Relaxed structures: Cmcm ScSi(010) on C2/m Ni3Sn4(001)

5 cells of ScSi(010) on 3 of Ni3Sn4(001), with [201] along [1-30]; the film is strained by +4.7% and −3.7% in the plane and +0.4% along its normal. The learned potential PET-MAD placed the film on the substrate, for up to three pairs of terminations. DFT then relaxed up to 6 Å on each side of the interface, with the rest of the substrate held and the rest of the film rigid, and the same atoms of each slab alone.

The interface (27 Ni, 30 Sc, 30 Si and 36 Sn atoms), relaxed in r2SCAN+rVV10:
123
Lattice="-6.0609 -6.0676 0 6.0609 -6.0676 0 0 0 40.96" pbc="T T F"
Sn -2.021 -9.985 6.627
Sn 2.02 -9.985 6.627
Sn 0 -3.917 6.627
Ni 0 -11.572 6.715
Ni -2.02 -5.504 6.715
Ni 2.02 -5.504 6.715
Sn -4.042 -7.096 7.087
Sn -0.002 -7.096 7.087
Sn 4.039 -7.096 7.087
Ni -0.001 -9.399 8.136
Ni -2.022 -3.331 8.136
Ni 2.019 -3.331 8.136
Sn 0 -11.771 9.162
Sn -2.02 -5.703 9.162
Sn 2.021 -5.703 9.162
Sn -2.021 -8.942 9.685
Sn 2.019 -8.942 9.685
Sn -0.001 -2.874 9.685
Ni -4.04 -7.268 9.852
Ni 0 -7.268 9.852
Ni 4.041 -7.268 9.852
Ni -2.02 -6.859 11.485
Ni 2.02 -6.859 11.485
Ni 0 -0.791 11.485
Sn -4.041 -5.152 11.601
Sn 0 -5.152 11.601
Sn 4.041 -5.152 11.601
Sn 0 -8.427 12.232
Sn -2.02 -2.36 12.232
Sn 2.02 -2.36 12.232
Ni 0 -10.773 13.174
Ni -2.02 -4.705 13.174
Ni 2.02 -4.705 13.174
Sn -2.02 -7.05 14.115
Sn 2.02 -7.05 14.115
Sn 0 -0.982 14.115
Sn -4.041 -4.257 14.746
Sn 0 -4.258 14.746
Sn 4.041 -4.257 14.746
Ni 0 -8.619 14.862
Ni -2.02 -2.551 14.862
Ni 2.02 -2.551 14.862
Ni -2.018 -8.165 16.52
Ni 2.02 -8.227 16.504
Ni -0.01 -2.157 16.504
Sn -4.034 -6.484 16.618
Sn 0.019 -6.516 16.634
Sn 4.053 -6.523 16.618
Sn 2.052 -3.73 17.113
Sn -0.08 -9.736 17.348
Sn -2.005 -3.719 17.28
Ni 2.07 -6.069 18.184
Ni -1.972 -6.047 18.224
Ni 0.001 -0.001 18.184
Sn 2.011 -8.445 19.06
Sn 0.051 -2.346 19.127
Sn -2.181 -8.361 19.243
Sn -4.002 -5.632 19.591
Ni 2.009 -4.001 19.571
Sn 4.124 -5.638 19.732
Sn 0.066 -5.577 19.759
Ni -2.106 -3.918 20.034
Ni -0.087 -9.672 20.107
Sc 1.886 -7.689 21.787
Sc -1.838 -6.487 21.757
Sc 3.093 -3.984 21.878
Sc -0.481 -2.878 21.91
Sc 0.601 -11.411 21.954
Si -0.494 -8.934 22.335
Si -2.908 -4.053 22.364
Si -4.186 -7.688 22.497
Si 4.293 -6.521 22.516
Si 0.682 -5.304 22.523
Si 1.29 -9.521 23.964
Si -2.348 -8.298 24
Si 2.497 -5.9 24.024
Si -1.158 -4.691 24.008
Si 0.086 -1.053 24.077
Sc -1.136 -10.724 24.605
Sc 3.704 -8.338 24.629
Sc 0.068 -7.132 24.601
Sc -3.561 -5.886 24.628
Sc 1.302 -3.462 24.645
Sc 1.285 -9.535 26.782
Sc -2.351 -8.321 26.782
Sc 2.498 -5.894 26.782
Sc -1.139 -4.681 26.782
Sc 0.073 -1.04 26.782
Si -1.14 -10.748 27.388
Si 3.709 -8.32 27.388
Si 0.072 -7.107 27.388
Si -3.564 -5.893 27.388
Si 1.284 -3.466 27.388
Si 0.679 -11.354 28.966
Si 1.891 -7.714 28.966
Si -1.746 -6.5 28.966
Si 3.103 -4.073 28.966
Si -0.533 -2.86 28.966
Sc -0.534 -8.928 29.571
Sc -4.17 -7.715 29.571
Sc 4.315 -6.501 29.571
Sc 0.679 -5.287 29.571
Sc -2.958 -4.074 29.571
Sc 0.675 -11.354 31.705
Sc 1.887 -7.714 31.705
Sc -1.749 -6.5 31.705
Sc 3.1 -4.073 31.705
Sc -0.537 -2.86 31.705
Si -0.538 -8.927 32.329
Si -4.175 -7.713 32.329
Si 4.311 -6.499 32.329
Si 0.674 -5.286 32.329
Si -2.962 -4.072 32.329
Si 1.282 -9.531 33.888
Si -2.355 -8.317 33.888
Si 2.494 -5.89 33.888
Si -1.142 -4.677 33.888
Si 0.07 -1.036 33.888
Sc -1.143 -10.745 34.388
Sc 3.705 -8.318 34.388
Sc 0.069 -7.104 34.388
Sc -3.568 -5.891 34.388
Sc 1.281 -3.464 34.388

The strained slab of Cmcm ScSi(010) alone (30 Sc and 30 Si atoms), relaxed in r2SCAN+rVV10:
60
Lattice="-6.0609 -6.0676 0 6.0609 -6.0676 0 0 0 25.6" pbc="T T F"
Sc 0.712 -11.384 6.571
Sc 1.925 -7.744 6.571
Sc -1.712 -6.53 6.571
Sc 3.137 -4.103 6.571
Sc -0.5 -2.89 6.571
Si -0.5 -8.957 7.005
Si -4.136 -7.744 7.005
Si 4.349 -6.53 7.005
Si 0.712 -5.317 7.005
Si -2.924 -4.103 7.005
Si 1.319 -9.564 8.65
Si -2.318 -8.35 8.65
Si 2.531 -5.923 8.65
Si -1.106 -4.71 8.65
Si 0.106 -1.069 8.65
Sc -1.106 -10.777 9.232
Sc 3.743 -8.35 9.232
Sc 0.106 -7.137 9.232
Sc -3.53 -5.923 9.232
Sc 1.319 -3.496 9.232
Sc 1.319 -9.565 11.405
Sc -2.317 -8.351 11.405
Sc 2.531 -5.924 11.405
Sc -1.105 -4.71 11.405
Sc 0.107 -1.07 11.405
Si -1.106 -10.777 12.011
Si 3.743 -8.35 12.011
Si 0.106 -7.137 12.011
Si -3.53 -5.923 12.011
Si 1.318 -3.496 12.011
Si 0.713 -11.384 13.589
Si 1.925 -7.744 13.589
Si -1.712 -6.53 13.589
Si 3.137 -4.103 13.589
Si -0.5 -2.889 13.589
Sc -0.5 -8.958 14.194
Sc -4.136 -7.744 14.194
Sc 4.349 -6.531 14.194
Sc 0.712 -5.317 14.194
Sc -2.924 -4.104 14.194
Sc 0.709 -11.384 16.328
Sc 1.921 -7.743 16.328
Sc -1.715 -6.53 16.328
Sc 3.133 -4.103 16.328
Sc -0.503 -2.889 16.328
Si -0.504 -8.956 16.952
Si -4.141 -7.742 16.952
Si 4.345 -6.529 16.952
Si 0.708 -5.316 16.952
Si -2.929 -4.102 16.952
Si 1.316 -9.56 18.511
Si -2.321 -8.347 18.511
Si 2.528 -5.92 18.511
Si -1.109 -4.706 18.511
Si 0.104 -1.066 18.511
Sc -1.11 -10.774 19.011
Sc 3.739 -8.347 19.011
Sc 0.102 -7.134 19.011
Sc -3.534 -5.92 19.011
Sc 1.315 -3.493 19.011
